Relaxed crystal structures

Li3FeO3 (Pnma), relaxed in r2SCAN+U:
{"group": "Pnma", "cell": {"a": 5.796, "b": 5.772, "c": 8.294}, "sites": [["Li", "4c", 0.2487, 0.25, 0.0236], ["Li", "8d", 0.0039, 0.5189, 0.7511], ["Fe", "4c", 0.2828, 0.25, 0.4833], ["O", "4a", 0, 0, 0], ["O", "4c", 0.0241, 0.25, 0.6121], ["O", "4c", 0.2423, 0.25, 0.2609]]}

Ba3Fe2O6 (I4/mmm), relaxed in r2SCANh:
{"group": "I4/mmm", "cell": {"a": 3.986, "c": 21.459}, "sites": [["Ba", "2a", 0, 0, 0], ["Ba", "4e", 0, 0, 0.1807], ["Fe", "4e", 0, 0, 0.3962], ["O", "4e", 0, 0, 0.3087], ["O", "8g", 0, 0.5, 0.0873]]}

Bi4MnFe3O12 (P1), relaxed in r2SCAN+U:
{"group": "P1", "cell": {"a": 5.581, "b": 5.659, "c": 9.569, "alpha": 88.4, "beta": 73.52, "gamma": 60.9}, "sites": [["Bi", "1a", 0, 0, 0], ["Bi", "1a", -0.0013, 0.5124, 0.5019], ["Bi", "1a", 0.493, 0.2612, 0.7545], ["Bi", "1a", 0.5125, 0.7364, 0.2539], ["Mn", "1a", 0.8534, 0.0782, 0.3575], ["Fe", "1a", 0.3383, 0.323, 0.1134], ["Fe", "1a", 0.3346, 0.8403, 0.6125], ["Fe", "1a", 0.8312, 0.5876, 0.8629], ["O", "1a", 0.1218, 0.1301, 0.1957], ["O", "1a", 0.1501, -0.006, 0.4564], ["O", "1a", 0.1334, 0.6456, 0.7004], ["O", "1a", 0.1419, 0.1674, 0.7569], ["O", "1a", 0.144, 0.4839, 0.9661], ["O", "1a", 0.1613, 0.6285, 0.2645], ["O", "1a", 0.635, 0.4996, 0.4475], ["O", "1a", 0.6292, 0.6253, 0.7205], ["O", "1a", 0.6328, 0.9674, 0.9528], ["O", "1a", 0.6514, 0.0895, 0.2212], ["O", "1a", 0.6609, 0.9516, 0.5115], ["O", "1a", 0.6519, 0.4238, 0.0093]]}

Ca2Fe7O11 (C2/m), relaxed in r2SCAN+U:
{"group": "C2/m", "cell": {"a": 10.196, "b": 3.03, "c": 14.115, "beta": 101.69}, "sites": [["Ca", "4i", 0.4107, 0, 0.7743], ["Fe", "2a", 0, 0, 0], ["Fe", "4i", 0.1264, 0, 0.453], ["Fe", "4i", 0.2976, 0, 0.1006], ["Fe", "4i", 0.3726, 0, 0.3544], ["O", "2d", 0, 0.5, 0.5], ["O", "4i", 0.0035, 0, 0.6719], ["O", "4i", 0.0614, 0, 0.8775], ["O", "4i", 0.2352, 0, 0.5938], ["O", "4i", 0.2589, 0, 0.2279], ["O", "4i", 0.3342, 0, 0.9502]]}
